Relaxed surfaces of Sc2Mo3O12 (P-421m)

Miller indices refer to the conventional cell with roughly a = 7.1 Å, c = 10.2 Å. A slab's termination, or an adsorbate's site, needn't be the most stable one. Unless it was free, the lattice is the bulk crystal's, which may come from another functional.

A (201) slab (24 Mo, 96 O and 16 Sc atoms), relaxed in r2SCAN with the first 66 atoms held:
136
Lattice="7.1027 0 0 0 21.5014 0 0 0 29.8782" pbc="T T F"
O 2.674 0.308 11.769
Sc 4.854 21.22 12.014
O 5.52 4.453 12.187
O 3.847 19.407 12.273
O 1.583 4.389 12.372
O 7.005 21.442 12.389
Mo 5.65 11.333 12.475
O 2.146 17.118 12.648
O 4.91 1.722 12.774
O 0.098 10.564 12.753
Sc 2.249 10.157 12.907
O 5.745 13.016 12.964
Mo 1.453 0.368 13.085
O 0.877 14.748 13.06
O 4.957 16.923 13.206
Mo 0 7.231 13.263
O 1.406 8.29 13.32
Mo 3.551 17.982 13.263
Mo 5.004 3.343 13.441
O 4.428 10.465 13.466
O 2.193 12.197 13.562
Sc 5.8 15.056 13.619
O 1.358 1.99 13.752
O 3.649 14.649 13.774
O 5.697 8.095 13.879
O 3.453 3.771 14.137
Mo 2.099 13.881 14.051
O 5.134 20.825 14.154
O 0.296 5.806 14.253
O 1.968 20.76 14.339
Sc 1.303 3.993 14.512
O 6.226 3.404 14.757
O 3.256 18.479 14.926
O 6.807 16.312 14.952
O 2.674 9.886 15.121
Sc 4.854 9.297 15.366
O 5.52 14.031 15.539
O 3.847 7.484 15.625
O 7.005 9.519 15.741
O 1.583 13.966 15.724
Mo 5.65 20.91 15.827
O 2.146 5.195 16
O 4.91 11.299 16.126
O 0.098 20.142 16.105
O 5.745 1.093 16.316
Sc 2.249 19.735 16.259
O 0.877 2.824 16.412
Mo 1.453 9.946 16.437
O 4.957 4.999 16.558
Mo 3.551 6.058 16.615
Mo 0 16.809 16.615
O 1.406 17.868 16.672
Mo 5.004 12.921 16.793
O 4.428 20.042 16.818
O 2.193 0.273 16.914
Sc 5.8 3.132 16.971
O 3.649 2.725 17.126
O 1.358 11.567 17.104
O 5.697 17.672 17.231
Mo 2.099 1.957 17.403
O 5.134 8.901 17.506
O 3.453 13.348 17.489
O 0.296 15.383 17.605
O 1.968 8.836 17.691
Sc 1.303 13.57 17.864
O 6.226 12.981 18.109
O 5.328 1.693 7.426
O 6.694 19.103 8.093
O 2.877 12.321 8.511
O 4.34 9.919 8.671
O 7.032 11.846 8.661
Sc 4.953 11.829 8.849
O 2.318 7.971 8.955
O 5.175 16.642 9.028
Mo 5.654 1.792 9.077
O 5.042 13.829 9.25
O 0.213 1.209 9.408
Mo 1.413 12.422 9.508
O 5.464 3.489 9.555
O 4.966 7.287 9.691
Mo 3.709 8.574 9.698
Mo 0.137 19.205 9.68
O 1.576 20.326 9.651
Sc 2.237 0.696 9.809
O 0.569 5.052 9.786
O 4.402 0.726 9.953
O 1.121 14.096 10.025
O 2.297 2.727 10.116
Mo 4.887 15.383 10.112
Sc 5.639 5.473 10.342
O 0.666 17.561 10.255
O 3.448 5.296 10.422
Mo 1.962 4.394 10.657
O 5.942 19.93 10.669
O 5.161 11.345 10.793
O 3.246 15.552 10.773
O 1.751 11.463 10.922
Sc 1.211 15.874 11.195
O 3.238 9.16 11.346
O 6.147 15.44 11.449
O 6.743 6.763 11.618
O 3.191 6.526 18.26
O 2.596 19.351 18.43
O 6.789 4.129 18.532
Sc 4.762 18.917 18.683
O 5.302 1.826 18.956
O 1.609 1.944 19.086
O 6.797 19.239 19.105
Mo 5.514 8.896 19.221
O 2.391 14.861 19.209
Sc 2.088 7.817 19.536
O 7 7.994 19.456
O 4.217 17.229 19.623
O 5.848 10.562 19.762
Mo 1.336 19.408 19.766
O 0.85 12.564 19.925
O 4.673 20.694 19.853
O 4.12 8.237 20.092
Sc 5.789 12.594 20.069
Mo 0.157 4.716 20.181
O 1.415 6.003 20.188
O 5.128 14.465 20.227
Mo 3.688 15.586 20.198
O 1.913 9.8 20.323
Mo 4.964 0.867 20.37
O 3.764 12.081 20.47
O 1.49 20.962 20.628
Mo 2.103 11.498 20.801
O 5.87 5.319 20.923
O 1.624 18.149 20.851
Sc 1.401 1.461 21.029
O 3.48 1.443 21.217
O 0.789 3.37 21.208
O 6.428 0.968 21.368
O 3.142 15.688 21.786
O 1.777 11.597 22.452

A (201) slab (24 Mo, 96 O and 16 Sc atoms), relaxed in r2SCAN with the first 54 atoms held:
136
Lattice="7.1027 0 0 0 21.5014 0 0 0 28.3339" pbc="T T F"
Mo 5.65 11.333 11.703
O 2.146 17.118 11.875
O 4.91 1.722 12.002
O 0.098 10.564 11.98
Sc 2.249 10.157 12.135
O 5.745 13.016 12.192
Mo 1.453 0.368 12.313
O 0.877 14.748 12.288
O 4.957 16.923 12.434
Mo 0 7.231 12.491
O 1.406 8.29 12.548
Mo 3.551 17.982 12.491
Mo 5.004 3.343 12.669
O 4.428 10.465 12.694
O 2.193 12.197 12.79
Sc 5.8 15.056 12.847
O 1.358 1.99 12.98
O 3.649 14.649 13.002
O 5.697 8.095 13.106
Mo 2.099 13.881 13.279
O 3.453 3.771 13.365
O 5.134 20.825 13.382
O 0.296 5.806 13.481
O 1.968 20.76 13.567
Sc 1.303 3.993 13.74
O 6.226 3.404 13.985
O 6.807 16.312 14.18
O 3.256 18.479 14.154
O 2.674 9.886 14.349
Sc 4.854 9.297 14.594
O 5.52 14.031 14.767
O 3.847 7.484 14.853
O 7.005 9.519 14.969
O 1.583 13.966 14.952
Mo 5.65 20.91 15.055
O 2.146 5.195 15.227
O 0.098 20.142 15.332
O 4.91 11.299 15.354
O 5.745 1.093 15.544
Sc 2.249 19.735 15.487
O 0.877 2.824 15.64
Mo 1.453 9.946 15.665
O 4.957 4.999 15.786
Mo 3.551 6.058 15.843
Mo 0 16.809 15.843
O 1.406 17.868 15.9
Mo 5.004 12.921 16.021
O 4.428 20.042 16.046
O 2.193 0.273 16.142
Sc 5.8 3.132 16.199
O 1.358 11.567 16.332
O 3.649 2.725 16.354
O 5.697 17.672 16.458
Mo 2.099 1.957 16.631
O 3.564 1.35 7.258
O 6.757 1.351 7.301
O 2.909 12.281 7.734
O 4.393 9.877 7.909
O 7.059 11.858 7.891
Sc 1.606 0.96 7.996
Mo 5.15 1.787 8.042
O 2.176 8.148 8.145
Sc 4.981 11.82 8.093
O 5.262 16.597 8.117
O 5.193 3.495 8.424
O 5.062 13.811 8.503
O 1.369 20.602 8.541
Mo 1.449 12.413 8.739
O 4.717 7.154 8.925
Mo 3.618 8.59 8.905
O 0.329 4.978 8.999
O 1.682 2.465 9.276
O 1.2 14.089 9.263
Mo 4.948 15.416 9.282
O 0.825 17.604 9.354
O 5.102 0.902 9.513
O 3.208 4.948 9.551
Sc 5.455 5.419 9.568
Mo 0.579 19.361 9.682
Mo 1.665 4.187 9.848
O 3.307 15.643 9.933
O 5.996 19.797 9.855
O 5.156 11.332 10.019
O 1.767 11.446 10.15
Sc 1.276 15.889 10.425
O 3.214 9.162 10.56
O 6.209 15.511 10.61
O 6.683 6.747 10.856
O 2.792 0.373 11.14
O 1.276 19.58 11.213
Sc 4.927 21.195 11.282
O 5.384 4.457 11.352
O 3.966 19.355 11.474
O 6.952 0.177 11.563
O 1.354 4.235 11.564
O 4.905 9.054 16.77
O 3.4 13.112 16.771
O 0.415 15.436 16.86
O 1.833 8.832 16.982
Sc 1.375 13.596 17.052
O 4.828 15.211 17.121
O 6.343 12.917 17.194
O 3.131 6.543 17.478
O 2.657 19.279 17.724
O 6.765 4.128 17.774
Sc 4.828 18.902 17.909
O 5.318 1.843 18.184
O 1.604 1.958 18.315
O 6.859 19.148 18.401
Mo 5.217 9.103 18.486
O 2.445 14.994 18.479
Mo 4.13 15.43 18.652
Sc 1.903 7.871 18.766
O 6.759 8.341 18.783
O 1.551 12.387 18.82
O 4.376 17.187 18.98
O 5.233 10.825 19.058
Mo 1.397 19.374 19.052
O 4.751 20.701 19.071
O 3.88 8.312 19.335
Mo 0.067 4.699 19.429
O 1.165 6.136 19.409
Mo 5 0.877 19.595
O 4.92 14.189 19.793
O 1.511 20.979 19.831
O 1.642 9.794 19.91
Sc 1.43 1.469 20.241
O 5.727 5.141 20.188
O 1.711 18.194 20.217
Mo 1.599 11.503 20.292
Sc 5.157 12.329 20.338
O 3.508 1.431 20.443
O 0.842 3.413 20.425
O 6.461 1.009 20.6
O 3.206 11.939 21.033
O 0.012 11.94 21.076

A (101) slab (12 Mo, 48 O and 8 Sc atoms), relaxed in r2SCAN with the first 24 atoms held:
68
Lattice="7.1027 0 0 0 12.3861 0 0 0 26.1841" pbc="T T F"
O 3.453 0.672 11.543
Mo 0 4.24 11.637
O 6.226 0.151 12.04
Sc 1.303 0.784 11.963
O 1.406 5.244 11.979
O 0.098 7.587 12.048
Mo 5.65 8.402 11.988
Sc 2.249 7.153 12.086
O 0.296 2.6 12.205
O 5.697 4.905 12.464
O 4.428 7.298 12.708
O 5.745 9.89 12.915
O 2.193 8.939 13.269
O 0.877 11.531 13.477
O 2.146 1.539 13.721
O 3.847 3.844 13.979
O 2.674 6.292 14.144
O 3.649 11.243 14.136
Sc 5.8 11.676 14.098
O 4.957 1.2 14.205
Sc 4.854 5.659 14.221
Mo 2.099 10.428 14.196
Mo 3.551 2.203 14.547
O 7.005 5.771 14.642
O 1.722 0.369 7.723
O 0.21 2.774 7.696
O 2.149 6.327 7.769
O 4.461 7.971 7.935
O 3.379 2.648 8.062
O 4.694 5.125 8.147
Mo 1.739 1.953 8.34
Sc 5.534 3.359 8.456
O 0.005 9.908 8.525
O 2.992 10.242 8.473
Mo 3.623 6.5 8.576
Sc 5.037 9.755 8.598
Mo 1.527 10.132 9.469
O 5.025 11.603 9.589
O 6.708 4.31 9.921
O 5.384 2.013 9.977
O 1.508 1.781 10.091
O 3.291 6.551 10.338
O 5.149 8.854 10.373
O 1.811 8.743 10.491
O 1.359 11.484 10.588
Mo 5.002 0.505 10.778
Mo 1.451 5.939 15.406
O 4.911 7.345 15.596
O 5.363 10.087 15.693
O 1.598 9.975 15.812
O 6.843 12.278 15.846
O 5.059 4.663 16.094
O 1.833 4.43 16.207
O 3.156 2.133 16.263
O 1.474 7.227 16.595
Mo 5.078 8.698 16.715
Sc 1.486 9.074 17.587
Mo 0.071 12.329 17.608
Sc 1.983 3.084 17.728
O 6.543 8.588 17.711
O 3.556 8.921 17.659
Mo 5.291 4.49 17.844
O 1.143 1.318 18.037
O 6.931 3.795 18.123
O 0.909 10.859 18.249
O 5.7 0.116 18.415
O 3.761 3.67 18.488
O 5.273 6.074 18.461
